Relaxed structures from a DFT study of B on C's site in SiC (P63mc)

They can include metastable forms and reference structures, such as a clean host or a free molecule. Learned potentials proposed many of the starting structures, and made any amorphous part.

A periodic cell (BC47Si48, charge -1), relaxed in r2SCAN:
96
Lattice="0 0 10.0772 9.2335 5.3309 0 0 10.6619 0" pbc="T T T"
Si 1.54 2.659 0.003
Si 4.618 2.667 0.003
Si -0.001 5.329 0.002
Si 3.077 5.33 0.003
Si 6.16 5.336 0.004
Si 1.533 7.998 0.004
Si 4.615 7.997 0.003
Si 7.693 7.992 0.003
Si 3.072 10.665 0.004
Si 6.154 10.663 0.003
Si 7.7 13.33 0.003
C 1.549 2.692 1.889
C 4.612 2.663 1.89
C 3.076 5.33 1.888
C 6.124 5.327 1.89
B 9.232 5.33 1.89
C 1.556 7.971 1.89
C 4.618 7.994 1.89
C 7.68 8.025 1.89
C 3.106 10.657 1.89
C 6.154 10.663 1.888
C 9.232 10.666 1.889
C 7.676 13.304 1.89
Si 3.068 1.772 2.514
Si 4.604 4.44 2.515
Si 7.672 4.43 2.525
Si 1.54 4.45 2.515
Si 3.082 7.099 2.516
Si 6.159 7.103 2.516
Si 9.229 7.131 2.524
Si 1.556 9.76 2.524
Si 4.625 9.771 2.515
Si 7.688 9.783 2.515
Si 6.148 12.431 2.516
Si 9.231 12.446 2.516
C 3.075 1.775 4.414
C 1.538 4.448 4.412
C 4.611 4.439 4.412
C 7.675 4.433 4.434
C -0.001 7.111 4.415
C 3.081 7.103 4.413
C 6.157 7.106 4.415
C 9.231 7.131 4.432
C 1.556 9.762 4.432
C 4.622 9.77 4.412
C 7.693 9.779 4.412
C 6.151 12.435 4.413
Si 0 0.001 5.011
Si 1.536 2.67 5.038
Si 4.614 2.663 5.035
Si 0 5.335 5.035
Si 3.078 5.33 5.038
Si 6.152 5.326 5.04
Si 1.546 7.996 5.039
Si 4.619 7.994 5.036
Si 7.696 8.002 5.039
Si 3.082 10.656 5.038
Si 6.155 10.662 5.038
Si 7.688 13.328 5.039
C -0.001 0 6.912
C 1.542 2.672 6.923
C 4.617 2.666 6.926
C -0.001 5.33 6.925
C 3.078 5.33 6.927
C 6.149 5.332 6.925
C 1.543 7.989 6.924
C 4.617 7.996 6.926
C 7.69 8.003 6.924
C 3.086 10.661 6.923
C 6.155 10.662 6.927
C 7.691 13.321 6.924
Si 1.543 0.89 7.544
Si 7.693 6.222 7.547
Si 0.002 8.882 7.545
Si 0.001 3.552 7.558
Si 3.079 3.553 7.561
Si 6.158 3.556 7.558
Si 1.539 6.217 7.561
Si 4.616 6.221 7.561
Si 3.077 8.886 7.559
Si 6.155 8.886 7.561
Si 7.696 11.55 7.561
Si 4.618 11.552 7.561
C 1.552 0.896 9.423
C 7.685 6.228 9.425
C 0.001 8.871 9.423
C 0.001 3.552 9.453
C 3.081 3.555 9.454
C 6.159 3.557 9.453
C 1.54 6.217 9.453
C 4.615 6.221 9.453
C 3.077 8.886 9.453
C 6.153 8.888 9.453
C 7.695 11.549 9.453
C 4.618 11.553 9.453
Si 0.001 10.661 10.057

A periodic cell (BC47Si48, charge +1), relaxed in r2SCAN:
96
Lattice="0 0 10.0772 9.2335 5.3309 0 0 10.6619 0" pbc="T T T"
Si 4.62 2.671 0.003
Si 0.001 5.337 0.002
Si 3.079 5.34 0
Si 6.16 5.334 0
Si 4.62 7.999 0.001
Si 6.159 10.663 0
Si 7.696 13.332 0.001
C 1.556 2.693 1.889
C 4.613 2.669 1.89
C 3.063 5.347 1.885
C 6.116 5.331 1.887
B 9.193 5.315 1.863
C 1.523 8.008 1.885
C 4.615 8 1.889
C 7.693 7.984 1.884
C 6.154 10.646 1.886
C 3.099 10.671 1.889
C 9.231 10.665 1.889
C 7.668 13.295 1.887
Si 3.087 1.787 2.531
Si 4.602 4.448 2.527
Si 1.541 4.466 2.529
Si 3.086 7.12 2.53
Si 6.159 7.098 2.529
Si 4.631 9.77 2.529
Si 7.705 9.78 2.53
Si 6.147 12.427 2.527
Si 9.222 12.45 2.528
Si 7.648 15.075 2.548
Si 0.047 1.829 2.56
Si 1.599 9.789 2.567
C 0.003 1.798 4.436
C 3.072 1.781 4.421
C 4.604 4.443 4.415
C 7.668 4.431 4.439
C 1.534 4.451 4.415
C 3.074 7.111 4.414
C 6.151 7.106 4.418
C 1.553 9.773 4.437
C 4.614 9.773 4.415
C 7.691 9.777 4.414
C 6.146 12.434 4.416
C 9.226 12.443 4.417
Si 4.61 2.666 5.048
Si 3.07 5.332 5.048
Si 9.216 5.328 5.034
Si 1.532 7.991 5.049
Si 4.612 7.997 5.047
Si 7.681 8.001 5.049
Si 6.146 10.661 5.048
Si 9.227 10.665 5.047
Si 1.539 2.676 5.057
Si 6.14 5.325 5.05
Si 3.081 10.667 5.056
Si 7.678 13.322 5.051
C 1.541 2.676 6.932
C 4.614 2.669 6.931
C 3.074 5.336 6.931
C 6.143 5.332 6.927
C 9.232 5.333 6.918
C 1.54 7.996 6.926
C 4.613 7.999 6.93
C 7.692 8.002 6.926
C 3.083 10.665 6.931
C 6.153 10.661 6.932
C 9.231 10.664 6.931
C 7.686 13.321 6.928
Si 1.542 0.896 7.548
Si 7.681 6.222 7.543
Si 9.225 14.209 7.543
Si 3.077 3.558 7.566
Si 6.151 3.555 7.561
Si 1.534 6.221 7.563
Si 4.611 6.223 7.564
Si 3.075 8.888 7.561
Si 6.151 8.885 7.562
Si 9.231 8.887 7.561
Si 7.69 11.55 7.564
Si 4.616 11.555 7.566
C 1.554 0.901 9.425
C 7.679 6.228 9.421
C 9.23 14.201 9.421
C 0.002 3.558 9.456
C 3.081 3.561 9.458
C 6.157 3.557 9.454
C 1.538 6.226 9.456
C 4.615 6.225 9.455
C 3.08 8.891 9.455
C 6.157 8.885 9.455
C 4.621 11.554 9.457
C 7.694 11.55 9.456
Si 0.005 0.006 10.022
Si 1.543 2.668 10.074
Si 1.537 8.01 10.071
Si 7.702 7.992 10.071
Si 3.078 10.67 10.074

A periodic cell (BC47Si48, charge +1, atomic moments summing to 1.2 μB), relaxed in r2SCAN:
96
Lattice="0 0 10.0772 9.2335 5.3309 0 0 10.6619 0" pbc="T T T"
Si 4.619 2.667 0
Si 6.156 5.328 0.004
Si 7.692 13.329 0.005
C 1.552 2.685 1.878
C 4.614 2.664 1.888
C 3.071 5.332 1.883
C 6.122 5.33 1.892
B 9.196 5.313 1.892
C 1.539 7.973 1.88
C 4.612 7.996 1.885
C 7.673 8.01 1.879
C 3.096 10.664 1.879
C 6.15 10.655 1.883
C 9.231 10.659 1.886
C 7.676 13.297 1.893
Si 3.08 1.78 2.519
Si 0.005 1.857 2.526
Si 4.603 4.438 2.526
Si 1.539 4.458 2.519
Si 3.089 7.098 2.524
Si 6.15 7.102 2.525
Si 1.608 9.736 2.529
Si 4.629 9.766 2.52
Si 7.692 9.788 2.524
Si 6.144 12.428 2.526
Si 9.224 12.436 2.526
Si 7.638 15.068 2.568
C 3.077 1.777 4.411
C 1.535 4.446 4.409
C 4.607 4.441 4.417
C 3.074 7.106 4.413
C 6.15 7.102 4.417
C 9.232 7.114 4.42
C 1.542 9.769 4.421
C 4.617 9.769 4.41
C 7.691 9.772 4.413
C 6.149 12.432 4.417
C 9.225 12.437 4.418
C 7.667 4.426 4.455
Si 1.545 2.671 5.035
Si 4.615 2.665 5.042
Si 3.073 5.33 5.043
Si 9.222 5.325 5.032
Si 1.532 7.987 5.04
Si 4.613 7.994 5.04
Si 7.683 7.996 5.038
Si 3.085 10.665 5.035
Si 6.152 10.659 5.043
Si 9.229 10.66 5.041
Si 6.14 5.327 5.055
Si 7.683 13.316 5.056
C 0.004 0.002 6.924
C 1.542 2.671 6.917
C 4.617 2.666 6.926
C 3.076 5.333 6.926
C 6.149 5.332 6.939
C 1.539 7.997 6.926
C 4.616 7.996 6.925
C 7.696 7.997 6.925
C 3.084 10.661 6.917
C 6.157 10.66 6.926
C 9.232 10.661 6.925
C 7.692 13.321 6.939
Si 1.554 0.897 7.534
Si 7.693 6.221 7.545
Si 0 8.883 7.546
Si 0.003 3.556 7.552
Si 3.083 3.558 7.555
Si 6.155 3.553 7.564
Si 1.538 6.217 7.555
Si 4.614 6.222 7.562
Si 3.081 8.886 7.552
Si 6.154 8.885 7.554
Si 7.696 11.546 7.562
Si 4.623 11.552 7.555
C 1.569 0.906 9.421
C 0.004 3.557 9.448
C 3.086 3.561 9.447
C 1.541 6.219 9.448
C 7.69 6.227 9.447
C 0.004 8.878 9.448
C 3.082 8.887 9.448
C 6.156 8.887 9.447
C 4.626 11.554 9.448
C 6.158 3.556 9.457
C 4.619 6.223 9.454
C 7.698 11.55 9.455
Si 0.037 0.022 9.997
Si 1.548 2.679 10.064
Si 0.002 5.334 10.074
Si 3.081 5.335 10.073
Si 1.548 7.994 10.066
Si 4.62 7.996 10.074
Si 7.697 8.007 10.066
Si 3.092 10.663 10.064
Si 6.159 10.663 10.073

A periodic cell (BC47Si48, atomic moments summing to 0.6 μB), relaxed in r2SCAN:
96
Lattice="0 0 10.0772 9.2335 5.3309 0 0 10.6619 0" pbc="T T T"
Si 4.619 2.667 0.001
Si 0.001 5.331 0
Si 3.078 5.335 -0.001
Si 6.16 5.332 -0.001
Si 4.617 7.997 -0.001
Si 7.698 13.329 -0.001
C 1.555 2.69 1.888
C 4.615 2.665 1.888
C -0.001 5.332 1.888
C 3.07 5.339 1.885
C 6.12 5.329 1.886
B 9.208 5.322 1.873
C 1.538 7.992 1.885
C 4.617 7.996 1.887
C 7.689 8 1.885
C 3.102 10.665 1.888
C 6.154 10.651 1.885
C 7.673 13.296 1.887
Si 0.028 1.816 2.547
Si 3.081 1.781 2.522
Si 4.603 4.442 2.52
Si 1.542 4.457 2.52
Si 3.085 7.109 2.521
Si 6.159 7.099 2.521
Si 1.584 9.774 2.548
Si 4.628 9.768 2.52
Si 7.698 9.779 2.522
Si 6.148 12.426 2.519
Si 9.226 12.445 2.521
Si 7.657 15.078 2.535
C 0.004 1.796 4.434
C 3.075 1.777 4.416
C 1.538 4.449 4.412
C 4.609 4.441 4.411
C 7.672 4.429 4.434
C 3.079 7.108 4.411
C 6.157 7.104 4.414
C 1.555 9.768 4.433
C 4.62 9.77 4.412
C 7.694 9.776 4.412
C 6.149 12.433 4.411
C 9.23 12.442 4.414
Si 1.541 2.674 5.046
Si 4.614 2.665 5.039
Si 3.076 5.331 5.041
Si 6.147 5.324 5.043
Si 9.224 5.328 5.024
Si 1.54 7.992 5.041
Si 4.618 7.994 5.039
Si 7.691 8 5.042
Si 3.084 10.662 5.045
Si 6.154 10.661 5.041
Si 9.232 10.664 5.039
Si 7.684 13.322 5.043
C 0 0 6.915
C 1.543 2.672 6.926
C 4.616 2.665 6.926
C 0 5.331 6.926
C 3.076 5.332 6.927
C 6.146 5.33 6.924
C 1.542 7.993 6.922
C 4.616 7.996 6.926
C 7.693 8.001 6.923
C 3.085 10.662 6.924
C 6.155 10.66 6.927
C 7.689 13.319 6.924
Si 1.545 0.892 7.545
Si 7.687 6.22 7.541
Si 9.23 14.208 7.541
Si 0.001 3.553 7.557
Si 3.08 3.555 7.561
Si 6.156 3.554 7.557
Si 1.538 6.219 7.559
Si 4.615 6.22 7.56
Si 3.078 8.886 7.556
Si 6.155 8.883 7.559
Si 7.694 11.548 7.56
Si 4.619 11.551 7.561
C 1.553 0.897 9.423
C 7.681 6.226 9.42
C -0.001 8.869 9.42
C 0.003 3.553 9.452
C 3.081 3.558 9.454
C 6.158 3.554 9.452
C 1.539 6.221 9.452
C 4.616 6.222 9.452
C 3.079 8.888 9.452
C 6.157 8.883 9.452
C 7.695 11.547 9.453
C 4.621 11.552 9.454
Si 0.003 10.662 10.032
Si 1.542 2.662 10.075
Si 1.535 8.004 10.072
Si 7.699 7.989 10.073
Si 3.076 10.667 10.074
Si 6.157 10.659 10.076

A periodic cell (BC47Si48, charge -1), relaxed in r2SCAN:
96
Lattice="0 0 10.0772 9.2335 5.3309 0 0 10.6619 0" pbc="T T T"
Si 4.621 2.67 0.001
Si 0.001 5.325 0
Si 3.085 5.332 0.001
Si 6.162 5.334 0.001
Si 1.539 7.991 0.001
Si 4.615 8 0.001
Si 3.074 10.664 0.001
Si 6.152 10.663 0.001
Si 7.698 13.322 0.001
C 1.552 2.672 1.856
C 4.62 2.667 1.887
C 0 5.326 1.888
C 3.081 5.332 1.887
C 6.159 5.332 1.889
C 1.539 7.991 1.887
C 4.613 7.998 1.887
C 7.682 8.003 1.855
C 0 10.646 1.855
C 3.074 10.664 1.888
C 6.152 10.664 1.887
C 7.695 13.322 1.887
Si 3.071 1.783 2.521
Si 1.541 4.433 2.521
Si 4.619 4.444 2.52
Si -0.001 7.102 2.52
Si 3.077 7.106 2.522
Si 6.159 7.114 2.52
Si 9.232 7.106 2.492
Si 1.53 9.772 2.521
Si 4.612 9.775 2.52
Si 7.689 9.765 2.521
Si 6.154 12.438 2.522
Si 7.702 15.104 2.52
B 0 1.777 4.415
C 4.622 4.444 4.413
C 1.559 4.464 4.413
C 0 7.102 4.413
C 3.079 7.107 4.413
C 6.127 7.114 4.413
C 1.549 9.743 4.413
C 4.612 9.776 4.413
C 7.674 9.796 4.413
C 3.107 12.445 4.414
C 6.156 12.439 4.413
C 7.687 15.076 4.413
Si 1.558 2.676 5.048
Si 0.001 5.32 5.029
Si 3.086 5.338 5.034
Si 6.166 5.336 5.029
Si 1.542 7.985 5.034
Si 4.608 8 5.034
Si 7.678 8.008 5.048
Si 0.003 10.641 5.047
Si 3.07 10.666 5.029
Si 6.148 10.669 5.034
Si 4.628 13.33 5.034
Si 7.694 13.317 5.034
C 1.559 2.676 6.95
C 4.623 2.669 6.925
C 0.002 5.327 6.922
C 3.085 5.333 6.925
C 6.16 5.332 6.921
C 1.54 7.989 6.925
C 4.613 8 6.925
C 7.676 8.007 6.949
C 0.002 10.639 6.949
C 3.076 10.663 6.922
C 6.151 10.665 6.925
C 7.696 13.32 6.925
Si 1.537 0.891 7.551
Si 0.002 3.548 7.551
Si 3.088 3.559 7.562
Si 1.543 6.214 7.554
Si 4.623 6.223 7.554
Si 7.702 6.222 7.551
Si 0.002 8.874 7.562
Si 3.075 8.886 7.554
Si 6.149 8.89 7.561
Si 7.696 11.545 7.554
Si 4.615 11.554 7.554
Si 6.163 14.217 7.554
C 0.002 3.555 9.447
C 7.697 6.22 9.447
C 0.003 8.869 9.45
C 6.144 8.893 9.449
C 1.542 11.55 9.447
C 3.094 3.562 9.451
C 1.543 6.215 9.452
C 4.623 6.224 9.451
C 3.076 8.886 9.451
C 7.695 11.546 9.451
C 4.616 11.555 9.451
C 6.163 14.217 9.451
Si 1.548 2.67 10.065
Si 7.687 8.001 10.064
Si 0.002 10.652 10.064

A periodic cell (BC47Si48, charge +1), relaxed in r2SCAN:
96
Lattice="0 0 10.0772 9.2335 5.3309 0 0 10.6619 0" pbc="T T T"
Si 4.627 2.671 -0.001
Si 3.089 5.336 -0.001
Si 6.162 5.333 0.002
Si 1.545 7.996 0
Si 4.62 8.001 0
Si 7.701 13.325 0
C 1.561 2.677 1.845
C 0.005 5.329 1.886
C 3.084 5.336 1.884
C 6.16 5.332 1.889
C 1.541 7.998 1.887
C 4.619 7.999 1.886
C 7.681 8.002 1.853
C -0.001 10.644 1.853
C 3.079 10.665 1.886
C 6.159 10.66 1.886
C 4.625 13.328 1.885
C 7.699 13.325 1.886
Si 0.017 1.786 2.456
Si 3.081 1.785 2.51
Si 1.549 4.441 2.511
Si 4.622 4.444 2.515
Si 0.004 7.107 2.515
Si 3.083 7.112 2.514
Si 6.162 7.111 2.515
Si 1.537 9.784 2.511
Si 4.618 9.776 2.515
Si 7.703 9.766 2.509
Si 6.163 12.439 2.514
Si 7.702 15.105 2.517
B 0.029 1.788 4.383
C 4.613 4.441 4.407
C 1.558 4.47 4.405
C 3.068 7.123 4.406
C 6.122 7.102 4.41
C 1.527 9.787 4.406
C 4.607 9.773 4.409
C 7.7 9.755 4.405
C 3.107 12.442 4.405
C 6.161 12.419 4.406
C 9.228 12.432 4.409
C 7.671 15.074 4.41
Si 0.003 5.317 5.04
Si 3.078 5.34 5.042
Si 6.14 5.321 5.042
Si 1.518 7.989 5.046
Si 4.59 8.003 5.045
Si 6.137 10.649 5.045
Si 3.063 10.674 5.041
Si 4.622 13.324 5.042
Si 7.684 13.302 5.044
Si 1.575 2.692 5.068
Si 7.622 7.979 5.085
Si 9.177 15.942 5.086
C 0.003 5.329 6.922
C 3.084 5.337 6.923
C 6.155 5.329 6.924
C 1.539 7.996 6.924
C 4.614 7.998 6.925
C 7.685 7.997 6.95
C 3.079 10.663 6.923
C 6.158 10.659 6.923
C 4.628 13.328 6.923
C 7.696 13.321 6.924
C 1.566 2.679 6.952
C 9.23 15.978 6.952
Si 1.541 0.892 7.557
Si 0.007 3.552 7.558
Si 3.094 3.562 7.567
Si 1.541 6.213 7.56
Si 4.618 6.221 7.561
Si 7.685 6.212 7.57
Si 3.073 8.887 7.561
Si 6.139 8.89 7.57
Si 7.696 11.544 7.56
Si 4.614 11.553 7.559
Si 6.16 14.214 7.561
Si 9.23 14.196 7.571
C 0.005 3.556 9.445
C 3.099 3.564 9.447
C 0.005 8.873 9.449
C 6.15 8.892 9.448
C 1.545 11.551 9.445
C 4.62 11.553 9.45
C 1.544 6.219 9.451
C 4.624 6.225 9.452
C 7.696 6.219 9.452
C 3.08 8.887 9.451
C 7.699 11.548 9.45
C 6.165 14.218 9.452
Si 1.556 2.675 10.055
Si 0.006 5.33 10.075
Si 7.694 8.002 10.058
Si 0.005 10.656 10.059
Si 3.081 10.666 10.075
Si 6.159 10.666 10.076

A periodic cell (BC47Si48, charge +1, atomic moments summing to 1.2 μB), relaxed in r2SCAN:
96
Lattice="0 0 10.0772 9.2335 5.3309 0 0 10.6619 0" pbc="T T T"
Si 6.156 5.33 0.001
Si 1.544 7.993 0.002
Si 4.616 7.996 0.001
Si 6.157 10.666 0.001
Si 7.695 13.325 0.002
C 1.572 2.685 1.846
C 0.004 5.334 1.886
C 3.089 5.338 1.878
C 6.161 5.333 1.89
C 1.543 7.996 1.887
C 4.621 7.999 1.887
C 7.692 8.005 1.881
C 0.007 10.654 1.881
C 3.083 10.663 1.886
C 6.158 10.664 1.887
C 4.629 13.332 1.878
C 7.7 13.328 1.887
Si 0.043 1.801 2.438
Si 4.621 4.444 2.512
Si 7.696 4.442 2.52
Si 1.551 4.454 2.501
Si 0.003 7.11 2.518
Si 3.083 7.112 2.514
Si 6.158 7.108 2.519
Si 1.546 9.773 2.517
Si 4.621 9.774 2.516
Si 7.699 9.779 2.516
Si 3.094 12.443 2.5
Si 6.162 12.44 2.515
C 4.614 4.44 4.407
C 1.551 4.47 4.398
C 3.073 7.116 4.408
C 6.123 7.103 4.413
B 9.222 7.096 4.417
C 1.539 9.765 4.412
C 4.612 9.771 4.411
C 7.688 9.776 4.412
C 3.105 12.435 4.398
C 6.159 12.428 4.408
C 9.23 12.435 4.412
C 7.673 15.074 4.414
Si 1.609 2.709 5.028
Si -0.001 5.328 5.038
Si 3.086 5.343 5.035
Si 6.144 5.323 5.041
Si 1.529 7.984 5.046
Si 4.597 8.002 5.045
Si 3.074 10.663 5.039
Si 6.14 10.66 5.046
Si 4.63 13.328 5.035
Si 7.689 13.306 5.045
Si 7.617 8.008 5.084
Si 9.202 15.92 5.085
C 1.537 2.663 6.922
C 0 5.327 6.923
C 3.078 5.333 6.917
C 6.152 5.327 6.926
C 1.535 7.994 6.929
C 4.61 7.997 6.929
C 3.076 10.661 6.923
C 6.153 10.658 6.929
C 4.619 13.324 6.917
C 7.692 13.318 6.929
C 7.678 7.997 6.959
C 9.227 15.973 6.961
Si 3.091 3.561 7.547
Si 1.539 6.215 7.557
Si 4.616 6.221 7.559
Si 7.685 6.211 7.569
Si 3.072 8.885 7.56
Si 6.139 8.889 7.572
Si 9.231 8.887 7.554
Si 1.539 11.544 7.554
Si 7.693 11.544 7.561
Si 4.615 11.55 7.557
Si 6.158 14.213 7.559
Si 9.23 14.197 7.574
C 0.005 3.556 9.448
C 3.091 3.56 9.433
C 1.542 6.219 9.449
C 1.544 11.552 9.448
C 4.619 11.552 9.449
C 4.622 6.222 9.451
C 7.696 6.219 9.46
C 0.003 8.878 9.461
C 3.079 8.886 9.453
C 6.152 8.889 9.46
C 7.697 11.549 9.453
C 6.161 14.217 9.451
Si 1.556 2.674 10.047
Si 0.003 5.333 10.074
Si 3.083 5.335 10.068
Si 7.698 7.999 10.064
Si 0.005 10.661 10.064
Si 3.082 10.662 10.074
Si 4.624 13.329 10.068

A periodic cell (BC47Si48, atomic moments summing to 0.6 μB), relaxed in r2SCAN:
96
Lattice="0 0 10.0772 9.2335 5.3309 0 0 10.6619 0" pbc="T T T"
Si 4.623 2.669 0
Si 3.085 5.333 0
Si 6.16 5.332 0.001
Si 1.541 7.994 0
Si 4.617 8 0
Si 6.155 10.663 -0.001
Si 7.698 13.323 0
C 1.558 2.675 1.85
C 0.003 5.328 1.887
C 3.083 5.335 1.886
C 6.159 5.332 1.889
C 1.54 7.996 1.887
C 4.617 7.998 1.886
C 7.682 8.002 1.855
C -0.001 10.645 1.854
C 3.077 10.664 1.887
C 6.157 10.661 1.887
C 4.624 13.328 1.886
C 7.697 13.324 1.886
Si 0.01 1.78 2.468
Si 3.077 1.784 2.514
Si 1.546 4.438 2.515
Si 4.62 4.443 2.517
Si 0.001 7.104 2.517
Si 3.079 7.11 2.518
Si 6.16 7.112 2.517
Si 1.533 9.779 2.514
Si 4.615 9.775 2.517
Si 7.697 9.764 2.514
Si 6.159 12.437 2.518
Si 7.701 15.104 2.518
B 0.019 1.784 4.396
C 4.617 4.443 4.41
C 1.56 4.469 4.409
C 3.075 7.118 4.41
C 6.127 7.107 4.412
C 1.536 9.769 4.41
C 4.611 9.774 4.411
C 7.69 9.771 4.41
C 3.108 12.443 4.409
C 6.161 12.428 4.41
C 9.231 12.434 4.412
C 7.677 15.075 4.412
Si 0.004 5.32 5.035
Si 3.083 5.342 5.037
Si 6.15 5.327 5.036
Si 1.53 7.988 5.041
Si 4.601 8.002 5.04
Si 3.068 10.671 5.035
Si 6.143 10.658 5.041
Si 4.626 13.327 5.037
Si 7.69 13.309 5.039
Si 1.571 2.689 5.059
Si 7.645 7.991 5.073
Si 9.199 15.953 5.071
C 0.002 5.329 6.921
C 3.083 5.336 6.923
C 6.155 5.33 6.923
C 1.539 7.994 6.924
C 4.614 7.998 6.925
C 3.078 10.663 6.921
C 6.155 10.66 6.924
C 4.624 13.328 6.923
C 7.695 13.321 6.925
C 1.563 2.678 6.95
C 7.682 8 6.951
C 9.231 15.976 6.951
Si 1.54 0.893 7.554
Si 0.006 3.552 7.555
Si 3.092 3.561 7.564
Si 1.542 6.215 7.557
Si 4.619 6.222 7.558
Si 7.691 6.215 7.563
Si -0.001 8.87 7.567
Si 3.075 8.887 7.557
Si 6.145 8.889 7.566
Si 7.696 11.545 7.557
Si 4.616 11.553 7.557
Si 6.16 14.214 7.558
C 0.003 3.555 9.446
C 3.096 3.563 9.448
C 0.003 8.872 9.449
C 6.148 8.891 9.449
C 1.542 11.551 9.445
C 1.543 6.218 9.451
C 4.622 6.224 9.452
C 7.695 6.218 9.45
C 3.077 8.887 9.451
C 7.697 11.547 9.451
C 4.619 11.553 9.451
C 6.163 14.217 9.452
Si 1.553 2.672 10.059
Si 0.003 5.327 10.076
Si 7.69 8 10.061
Si 0.002 10.654 10.061
Si 3.076 10.665 10.076

A periodic cell (BC91Si92, charge -1), relaxed in r2SCAN:
184
Lattice="1.5389 7.9964 10.0772 10.7724 7.9964 0 -9.2335 10.6619 0" pbc="T T T"
Si -1.54 2.66 0.004
Si 1.539 2.66 0.004
Si -3.081 5.333 -0.001
Si -0.001 5.328 0
Si 3.079 5.332 0
Si -4.622 7.999 0
Si -1.541 7.996 -0.001
Si 4.616 7.998 0
Si 7.7 8.001 0.004
Si -6.162 10.667 0.005
Si -3.077 10.663 0
Si 6.157 10.661 0
Si -4.617 13.327 0
Si -1.539 13.327 -0.001
Si 1.538 13.33 -0.001
Si 4.615 13.327 0
Si 0.006 15.998 0.005
Si 3.071 15.997 0.005
C 1.552 2.696 1.889
C 0 5.336 1.888
C 3.083 5.341 1.887
C -4.616 7.996 1.888
C -1.54 7.998 1.888
C 1.536 7.998 1.887
C 4.605 7.999 1.888
C 7.662 7.993 1.89
C -6.123 10.661 1.891
C -3.068 10.659 1.889
C 0.003 10.662 1.888
C 3.077 10.661 1.887
C 6.156 10.661 1.888
C 9.219 10.693 1.889
C -4.616 13.328 1.888
C -1.544 13.319 1.888
C 1.539 13.327 1.888
C 4.621 13.318 1.887
C 7.689 13.337 1.887
C -3.081 15.992 1.886
C -0.019 15.967 1.891
C 3.096 15.967 1.891
B 1.538 18.66 1.892
Si 1.546 4.45 2.516
Si -1.547 4.45 2.515
Si -3.082 7.111 2.517
Si -0.002 7.109 2.517
Si 3.076 7.112 2.518
Si 6.146 7.111 2.517
Si -4.609 9.776 2.517
Si -1.536 9.774 2.518
Si 1.539 9.774 2.517
Si 4.618 9.774 2.517
Si 7.701 9.769 2.515
Si 10.772 9.796 2.526
Si -6.163 12.437 2.515
Si -3.079 12.436 2.517
Si 0.001 12.44 2.517
Si 3.077 12.439 2.517
Si 6.156 12.436 2.517
Si -4.616 15.105 2.516
Si -1.542 15.096 2.517
Si 1.539 15.113 2.515
Si 4.618 15.095 2.516
Si -0.019 17.76 2.527
Si 3.096 17.761 2.527
C 1.539 4.447 4.412
C -0.001 7.112 4.41
C 3.076 7.11 4.411
C -4.612 9.773 4.414
C -1.538 9.776 4.412
C 1.539 9.777 4.411
C 4.617 9.775 4.412
C 7.696 9.771 4.415
C -6.161 12.437 4.415
C -3.08 12.438 4.413
C 0 12.442 4.412
C 3.076 12.441 4.412
C 6.156 12.437 4.413
C 9.231 12.444 4.411
C -4.621 15.102 4.411
C -1.544 15.101 4.415
C 1.538 15.109 4.416
C 4.62 15.101 4.414
C 7.695 15.105 4.411
C -3.085 17.769 4.413
C -0.02 17.76 4.438
C 3.096 17.76 4.438
C 1.537 20.458 4.437
Si -0.002 5.333 5.033
Si -1.54 7.998 5.035
Si 1.539 7.999 5.038
Si 4.616 7.997 5.037
Si -3.079 10.662 5.038
Si 0.001 10.666 5.036
Si 3.079 10.665 5.035
Si 6.16 10.659 5.037
Si 9.235 10.665 5.042
Si -4.623 13.324 5.035
Si -1.542 13.328 5.037
Si 1.539 13.335 5.036
Si 4.617 13.327 5.037
Si 7.694 13.328 5.037
Si -6.157 15.993 5.036
Si -3.082 15.992 5.034
Si -0.006 15.996 5.042
Si 3.082 15.996 5.042
Si 6.156 15.993 5.035
Si -1.541 18.654 5.042
Si 1.538 18.659 5.015
Si 4.616 18.654 5.043
Si 3.072 21.327 5.042
C 1.538 7.999 6.921
C -3.077 10.662 6.927
C 0 10.668 6.919
C 3.079 10.668 6.919
C 6.156 10.662 6.927
C -4.617 13.327 6.926
C -1.54 13.329 6.926
C 1.539 13.329 6.926
C 4.617 13.329 6.926
C 7.694 13.329 6.926
C 10.769 13.327 6.917
C -6.153 15.992 6.92
C -3.079 15.993 6.924
C -0.002 15.991 6.933
C 3.078 15.991 6.932
C 6.154 15.994 6.925
C 9.23 15.993 6.918
C -4.614 18.658 6.921
C -1.541 18.659 6.932
C 1.538 18.659 6.921
C 4.619 18.66 6.933
C -0.004 21.326 6.931
C 3.079 21.327 6.932
Si -0.006 8.89 7.551
Si 3.083 8.89 7.551
Si -1.539 11.552 7.558
Si 1.54 11.551 7.557
Si 4.618 11.552 7.557
Si 7.694 11.551 7.559
Si -3.08 14.217 7.556
Si -0.001 14.217 7.559
Si 3.078 14.216 7.559
Si 6.157 14.217 7.557
Si 9.235 14.218 7.557
Si -7.696 16.876 7.551
Si -4.619 16.883 7.557
Si -1.541 16.881 7.56
Si 1.538 16.884 7.556
Si 4.616 16.882 7.56
Si 7.694 16.881 7.558
Si -3.077 19.546 7.56
Si 0.001 19.547 7.556
Si 3.075 19.548 7.556
Si 6.155 19.547 7.559
Si 1.537 22.214 7.56
Si 4.616 22.213 7.559
C 3.09 8.894 9.424
C 10.759 16.89 9.424
C 3.078 24.865 9.424
C -1.541 11.554 9.451
C 1.539 11.55 9.451
C 4.618 11.554 9.451
C -3.08 14.217 9.451
C -0.001 14.215 9.453
C 3.078 14.215 9.453
C 6.156 14.218 9.451
C 9.235 14.218 9.451
C -4.619 16.884 9.451
C -1.541 16.881 9.455
C 1.537 16.881 9.453
C 4.614 16.881 9.454
C 7.691 16.881 9.451
C -3.076 19.547 9.453
C 0.001 19.546 9.453
C 3.077 19.547 9.453
C 6.156 19.546 9.453
C -1.539 22.214 9.453
C 1.537 22.213 9.453
C 4.619 22.212 9.452
Si 1.539 7.998 10.061
Si 7.698 13.33 10.076
Si 3.075 15.992 10.076
Si 1.539 18.659 10.076
Si 4.616 18.659 10.076
